Relaxed structures: P6/mmm YSi2(10-11) on Fm-3m TiN(100)

4 cells of YSi2(10-11) on 10 of TiN(100), with [1-210] along [001]; the film is strained by +4.1% and −0.4% in the plane and −1.5% along its normal. The learned potential PET-MAD placed the film on the substrate, for up to three pairs of terminations. DFT then relaxed up to 6 Å on each side of the interface, with the rest of the substrate held and the rest of the film rigid, and the same atoms of each slab alone.

The interface (60 N, 40 Si, 60 Ti and 20 Y atoms), relaxed in r2SCAN+rVV10:
180
Lattice="2.9929 2.9929 0 -14.9645 14.9645 0 0 0 38.4" pbc="T T F"
N 0.001 0 7.016
N -2.991 2.993 7.016
N 0.001 2.993 7.016
N -5.984 5.985 7.016
N -2.991 5.985 7.016
N -8.977 8.978 7.016
N -5.984 8.978 7.016
N -11.97 11.971 7.016
N -8.977 11.971 7.016
N -11.97 14.964 7.016
Ti 1.497 1.494 7.199
Ti -1.496 4.487 7.199
Ti 1.497 4.487 7.199
Ti -4.489 7.48 7.199
Ti -1.496 7.48 7.199
Ti -7.482 10.473 7.199
Ti -4.489 10.473 7.199
Ti -10.475 13.466 7.199
Ti -7.482 13.466 7.199
Ti -10.475 16.459 7.199
N 1.496 1.495 9.179
Ti -0.002 2.991 9.2
Ti 2.991 2.991 9.2
N -1.497 4.488 9.179
N 1.496 4.488 9.179
Ti -2.995 5.984 9.2
Ti -0.002 5.984 9.2
N -4.49 7.48 9.179
N -1.497 7.48 9.179
Ti -5.988 8.977 9.2
Ti -2.995 8.977 9.2
N -7.482 10.473 9.179
N -4.49 10.473 9.179
Ti -8.981 11.97 9.2
Ti -5.988 11.97 9.2
N -10.475 13.466 9.179
N -7.482 13.466 9.179
Ti -11.974 14.962 9.2
Ti -8.981 14.962 9.2
N -10.475 16.459 9.179
Ti 1.494 1.496 11.28
N 0 2.992 11.309
N 2.992 2.992 11.309
Ti -1.499 4.489 11.28
Ti 1.494 4.489 11.28
N -2.993 5.984 11.309
N 0 5.984 11.309
Ti -4.492 7.482 11.28
Ti -1.499 7.482 11.28
N -5.986 8.977 11.309
N -2.993 8.977 11.309
Ti -7.485 10.475 11.28
Ti -4.492 10.475 11.28
N -8.979 11.97 11.309
N -5.986 11.97 11.309
Ti -10.478 13.468 11.28
Ti -7.485 13.468 11.28
N -11.972 14.963 11.309
N -8.979 14.963 11.309
Ti -10.478 16.461 11.28
N 1.497 1.494 13.387
Ti -0.001 2.991 13.43
Ti 2.993 2.991 13.441
N -1.495 4.486 13.389
N 1.494 4.49 13.392
Ti -3.002 5.992 13.416
Ti 0.004 5.979 13.431
N -4.492 7.483 13.374
N -1.496 7.479 13.371
Ti -5.978 8.969 13.432
Ti -2.996 8.98 13.42
N -7.481 10.471 13.394
N -4.493 10.477 13.401
Ti -8.983 11.973 13.417
Ti -5.988 11.972 13.424
N -10.482 13.472 13.402
N -7.485 13.468 13.369
Ti -11.971 14.962 13.446
Ti -8.98 14.964 13.437
N -10.474 16.458 13.411
Ti 1.489 1.502 15.506
N -0.003 2.994 15.545
N 2.988 2.996 15.538
Ti -1.493 4.484 15.515
Ti 1.494 4.489 15.525
N -2.995 5.985 15.511
Ti -4.501 7.492 15.476
Ti -1.5 7.483 15.478
N -2.996 8.98 15.521
Ti -7.483 10.474 15.525
Ti -4.488 10.472 15.533
N -8.979 11.97 15.504
N -5.984 11.967 15.525
Ti -10.475 13.466 15.533
Ti -7.486 13.469 15.467
Ti -10.472 16.456 15.535
N -0.003 5.986 15.551
N -5.989 8.98 15.561
N -11.971 14.962 15.563
N -8.979 14.963 15.559
Ti 2.971 3.012 17.528
Ti -3.029 6.019 17.48
Ti -8.994 11.985 17.537
N 1.495 1.496 17.637
N -1.532 4.523 17.632
Ti -0.016 5.999 17.595
N -4.491 7.482 17.587
N -1.49 7.473 17.562
Ti -5.934 8.925 17.599
Ti -2.979 8.962 17.61
N -7.482 10.473 17.601
Ti -6.016 12 17.553
N -7.478 13.462 17.568
Ti -8.92 14.904 17.605
Ti -11.979 14.97 17.602
Ti 0.001 2.99 17.651
N 1.496 4.487 17.663
N -10.476 16.46 17.7
N -4.494 10.478 17.759
N -10.445 13.437 17.778
Si -7.755 10.748 19.508
Si -13.356 13.356 19.582
Si -5.615 5.622 20.205
Si -0.398 3.395 20.277
Y -7.825 7.825 20.424
Y -10.208 13.2 20.422
Y -0.431 0.434 20.744
Si -2.589 2.594 20.745
Y -2.585 5.586 20.704
Si -12.284 15.278 20.745
Si -4.831 7.828 20.835
Si -10.035 10.035 20.839
Si -11.122 11.124 22.599
Si -3.54 3.544 22.73
Si -5.87 8.864 22.667
Si -13.269 16.265 22.696
Y -8.006 11.001 23.068
Y -13.21 13.211 23.098
Y -0.469 3.463 23.165
Y -5.729 5.731 23.159
Si -10.095 13.09 23.445
Si -0.334 0.337 23.518
Si -2.592 5.588 23.487
Si -7.839 7.84 23.45
Si -1.424 1.428 25.234
Si -3.668 6.665 25.234
Si -8.906 8.91 25.234
Si -11.151 14.147 25.234
Y -3.558 3.562 25.655
Y -5.803 8.799 25.655
Y -11.041 11.044 25.655
Y -13.285 16.281 25.655
Si -0.456 3.454 26.076
Si -5.693 5.698 26.076
Si -7.938 10.936 26.076
Si -13.176 13.181 26.076
Si -1.57 4.577 27.819
Si -6.808 6.822 27.819
Si -9.052 12.059 27.819
Si -14.29 14.304 27.819
Y -1.443 1.451 28.226
Y -3.687 6.689 28.226
Y -8.925 8.934 28.226
Y -11.17 14.171 28.226
Si -3.597 3.609 28.636
Si -5.842 8.847 28.636
Si -11.08 11.092 28.636
Si -13.324 16.329 28.636
Si 0.635 2.381 30.546
Si -4.602 4.625 30.546
Si -6.847 9.863 30.546
Si -12.085 12.108 30.546
Y -1.515 4.526 30.706
Y -6.753 6.77 30.706
Y -8.997 12.008 30.706
Y -14.235 14.252 30.706
Si -1.437 1.462 31.373
Si -3.682 6.7 31.373
Si -8.919 8.945 31.373
Si -11.164 14.182 31.373

The strained slab of P6/mmm YSi2(10-11) alone (40 Si and 20 Y atoms), relaxed in r2SCAN+rVV10:
60
Lattice="2.9929 2.9929 0 -14.9645 14.9645 0 0 0 25.6" pbc="T T F"
Si -0.506 3.502 7.105
Si -5.744 5.747 7.105
Si -7.989 10.984 7.105
Si -13.226 13.229 7.105
Y -0.441 0.442 7.777
Y -2.685 5.68 7.777
Y -7.923 7.924 7.777
Y -10.168 13.162 7.777
Si -2.635 2.637 7.922
Si -4.88 7.875 7.922
Si -10.118 10.119 7.922
Si -12.362 15.357 7.922
Si -0.624 6.609 9.83
Si -5.862 8.854 9.83
Si -8.107 14.091 9.83
Si -13.344 16.336 9.83
Y -0.519 3.509 10.253
Y -2.764 8.747 10.253
Y -8.002 10.991 10.253
Y -10.246 16.229 10.253
Si 2.598 3.386 10.604
Si -2.64 5.631 10.604
Si -4.884 10.868 10.604
Si -10.122 13.113 10.604
Si 1.527 4.455 12.371
Si -3.71 6.699 12.371
Si -5.955 11.937 12.371
Si -11.193 14.181 12.371
Y -0.608 6.588 12.792
Y -5.845 8.833 12.792
Y -8.09 14.071 12.792
Y -13.328 16.315 12.792
Si -0.498 3.487 13.213
Si -2.743 8.725 13.213
Si -7.98 10.97 13.213
Si -10.225 16.207 13.213
Si -1.612 4.611 14.956
Si -6.85 6.856 14.956
Si -9.094 12.093 14.956
Si -14.332 14.338 14.956
Y -1.485 1.485 15.364
Y -3.73 6.723 15.364
Y -8.967 8.968 15.364
Y -11.212 14.205 15.364
Si -3.64 3.643 15.773
Si -5.884 8.881 15.773
Si -11.122 11.126 15.773
Si -13.367 16.363 15.773
Si 0.593 2.415 17.683
Si -4.645 4.659 17.683
Si -6.889 9.897 17.683
Si -12.127 12.142 17.683
Y -1.557 4.559 17.843
Y -6.795 6.804 17.843
Y -9.04 12.042 17.843
Y -14.277 14.286 17.843
Si -1.479 1.496 18.51
Si -3.724 6.734 18.51
Si -8.962 8.979 18.51
Si -11.206 14.216 18.51
